Relaxed structures: Na(110) on YAlO3(100) (orthorhombic perovskite structure)

The metal film is strained to fit the substrate, and the learned potential PET-MAD placed it. DFT then relaxed the substrate's upper half and the film's two nearest planes, with the rest of the film rigid.

The interface (16 Al, 24 Na, 48 O and 16 Y atoms), relaxed in r2SCAN+rVV10:
104
Lattice="-7.3621 0 0 0 -10.337 0 0 0 31.8476" pbc="T T F"
O -7.245 -8.693 5.5
O -3.8 -8.693 5.5
O -7.245 -3.524 5.5
O -3.8 -3.524 5.5
Y -1.841 -7.895 6.146
Y -1.841 -2.727 6.146
O -5.522 -5.597 6.191
O -5.522 -0.428 6.191
O -1.841 -10.12 6.425
O -1.841 -4.952 6.425
Al -7.26 -10.21 6.499
Al -3.785 -10.21 6.499
Al -7.26 -5.041 6.499
Al -3.785 -5.041 6.499
Y -5.522 -7.782 6.552
Y -5.522 -2.613 6.552
O -3.39 -6.668 7.439
O -0.292 -6.668 7.439
O -3.39 -1.499 7.439
O -0.292 -1.499 7.439
O -7.042 -9.301 8.054
O -4.002 -9.301 8.054
O -7.042 -4.132 8.054
O -4.002 -4.132 8.054
Y -1.841 -5.284 8.748
Y -1.841 -0.115 8.748
O -5.522 -7.305 8.93
O -5.522 -2.137 8.93
Al -7.33 -7.74 9.038
Al -3.714 -7.74 9.038
Al -7.33 -2.571 9.038
Al -3.714 -2.571 9.038
O -1.841 -8.165 9.087
O -1.841 -2.997 9.087
Y -5.522 -10.284 9.427
Y -5.522 -5.116 9.427
O -3.358 -6.236 10.169
O -0.323 -6.236 10.169
O -3.358 -1.067 10.169
O -0.323 -1.067 10.169
O -7.052 -8.81 10.663
O -3.994 -8.809 10.665
O -7.047 -3.644 10.667
O -3.996 -3.644 10.668
Y -1.84 -7.699 11.377
Y -1.841 -2.536 11.377
O -5.522 -5.595 11.678
O -5.521 -0.417 11.667
Al -3.662 -10.333 11.767
Al -0.022 -10.334 11.765
Al -3.659 -5.164 11.773
Al -0.021 -5.163 11.775
O -1.843 -9.892 11.876
O -1.84 -4.724 11.881
Y -5.526 -7.848 12.054
Y -5.521 -2.671 12.059
O -3.339 -6.715 12.783
O -0.345 -6.714 12.788
O -0.333 -1.554 12.759
O -3.346 -1.55 12.774
O -7.06 -9.275 13.383
O -3.989 -9.279 13.39
O -7.051 -4.114 13.394
O -3.987 -4.116 13.397
Y -1.84 -5.206 14.214
Y -1.849 -0.059 14.186
Al -3.612 -7.657 14.327
Al -0.074 -7.656 14.338
O -5.522 -7.439 14.303
Al -3.606 -2.494 14.333
Al -0.071 -2.486 14.321
O -5.523 -2.264 14.316
O -1.845 -8.227 14.641
O -1.834 -3.031 14.608
Y -5.519 -5.254 14.73
Y -5.535 -0.056 14.74
O -3.485 -6.194 15.422
O -0.193 -6.178 15.422
O -3.509 -1.027 15.408
O -0.186 -1.002 15.363
Na -1.907 -7.686 16.908
Na -1.735 -1.749 16.96
Na -5.196 -2.049 17.298
Na -3.685 -5.189 17.625
Na -7.354 -5.099 17.613
Na -5.703 -8.386 17.795
Na -3.581 -10.21 20.192
Na -2.27 -3.346 20.348
Na -7.327 -0.016 20.261
Na -1.174 -6.887 20.442
Na -5.971 -3.382 20.457
Na -4.811 -6.741 20.626
Na -6.073 -8.491 23.341
Na -2.392 -8.491 23.341
Na -7.3 -5.045 23.341
Na -3.619 -5.045 23.341
Na -4.846 -1.599 23.341
Na -1.165 -1.599 23.341
Na -7.3 -10.213 26.317
Na -3.619 -10.213 26.317
Na -4.846 -6.768 26.317
Na -1.165 -6.768 26.317
Na -6.073 -3.322 26.317
Na -2.392 -3.322 26.317

The strained film alone (24 Na atoms), relaxed in r2SCAN+rVV10:
24
Lattice="-7.3621 0 0 0 -10.337 0 0 0 31.8476" pbc="T T F"
Na -3.67 -5.063 17.424
Na -1.309 -1.604 17.441
Na -0.017 -5.1 17.481
Na -4.978 -1.674 17.482
Na -5.976 -8.484 17.561
Na -2.287 -8.355 17.58
Na -7.325 -10.262 20.383
Na -3.643 -10.246 20.365
Na -4.74 -6.763 20.414
Na -6.094 -3.368 20.399
Na -2.406 -3.366 20.376
Na -1.053 -6.774 20.477
Na -6.073 -8.491 23.341
Na -2.392 -8.491 23.341
Na -7.3 -5.045 23.341
Na -3.619 -5.045 23.341
Na -4.846 -1.599 23.341
Na -1.165 -1.599 23.341
Na -7.3 -10.213 26.317
Na -3.619 -10.213 26.317
Na -4.846 -6.768 26.317
Na -1.165 -6.768 26.317
Na -6.073 -3.322 26.317
Na -2.392 -3.322 26.317

The substrate's slab alone (16 Al, 48 O and 16 Y atoms), relaxed in r2SCAN+rVV10:
80
Lattice="-7.3621 0 0 0 -10.337 0 0 0 31.8476" pbc="T T F"
O -7.245 -8.693 5.5
O -3.8 -8.693 5.5
O -7.245 -3.524 5.5
O -3.8 -3.524 5.5
Y -1.841 -7.895 6.146
Y -1.841 -2.727 6.146
O -5.522 -5.597 6.191
O -5.522 -0.428 6.191
O -1.841 -10.12 6.425
O -1.841 -4.952 6.425
Al -7.26 -10.21 6.499
Al -3.785 -10.21 6.499
Al -7.26 -5.041 6.499
Al -3.785 -5.041 6.499
Y -5.522 -7.782 6.552
Y -5.522 -2.613 6.552
O -3.39 -6.668 7.439
O -0.292 -6.668 7.439
O -3.39 -1.499 7.439
O -0.292 -1.499 7.439
O -7.042 -9.301 8.054
O -4.002 -9.301 8.054
O -7.042 -4.132 8.054
O -4.002 -4.132 8.054
Y -1.841 -5.284 8.748
Y -1.841 -0.115 8.748
O -5.522 -7.305 8.93
O -5.522 -2.137 8.93
Al -7.33 -7.74 9.038
Al -3.714 -7.74 9.038
Al -7.33 -2.571 9.038
Al -3.714 -2.571 9.038
O -1.841 -8.165 9.087
O -1.841 -2.997 9.087
Y -5.522 -10.284 9.427
Y -5.522 -5.116 9.427
O -3.358 -6.236 10.169
O -0.323 -6.236 10.169
O -3.358 -1.067 10.169
O -0.323 -1.067 10.169
O -7.044 -8.815 10.659
O -4 -8.815 10.659
O -7.044 -3.647 10.659
O -4 -3.647 10.659
Y -1.841 -7.703 11.377
Y -1.841 -2.535 11.377
O -5.522 -5.585 11.712
O -5.522 -0.417 11.712
Al -3.65 -10.327 11.772
Al -0.031 -10.327 11.772
Al -3.65 -5.158 11.772
Al -0.031 -5.158 11.772
O -1.841 -9.894 11.88
O -1.841 -4.726 11.88
Y -5.522 -7.869 12.068
Y -5.522 -2.7 12.068
O -3.361 -6.72 12.753
O -0.321 -6.72 12.753
O -3.361 -1.551 12.753
O -0.321 -1.551 12.753
O -7.068 -9.257 13.378
O -3.975 -9.257 13.378
O -7.068 -4.089 13.378
O -3.975 -4.089 13.378
Al -3.577 -7.628 14.31
Al -0.104 -7.628 14.31
Y -1.841 -5.199 14.257
Al -3.577 -2.459 14.31
Al -0.104 -2.459 14.31
Y -1.841 -0.03 14.257
O -5.522 -7.534 14.386
O -5.522 -2.365 14.386
O -1.841 -8.184 14.617
O -1.841 -3.015 14.617
Y -5.522 -5.312 14.677
Y -5.522 -0.143 14.677
O -3.562 -6.113 15.312
O -0.12 -6.113 15.312
O -3.562 -0.945 15.312
O -0.12 -0.945 15.312

The strained film alone (24 Na atoms), relaxed in r2SCAN+rVV10:
24
Lattice="-7.3621 0 0 0 -10.337 0 0 0 31.8476" pbc="T T F"
Na -6.164 -8.413 17.29
Na -2.483 -8.413 17.29
Na -3.71 -4.967 17.29
Na -0.029 -4.967 17.29
Na -4.937 -1.522 17.29
Na -1.256 -1.522 17.29
Na -3.71 -10.136 20.266
Na -0.029 -10.136 20.266
Na -4.937 -6.69 20.266
Na -1.256 -6.69 20.266
Na -6.164 -3.244 20.266
Na -2.483 -3.244 20.266
Na -6.164 -8.413 23.243
Na -2.483 -8.413 23.243
Na -3.71 -4.967 23.243
Na -0.029 -4.967 23.243
Na -4.937 -1.522 23.243
Na -1.256 -1.522 23.243
Na -3.71 -10.136 26.219
Na -0.029 -10.136 26.219
Na -4.937 -6.69 26.219
Na -1.256 -6.69 26.219
Na -6.164 -3.244 26.219
Na -2.483 -3.244 26.219
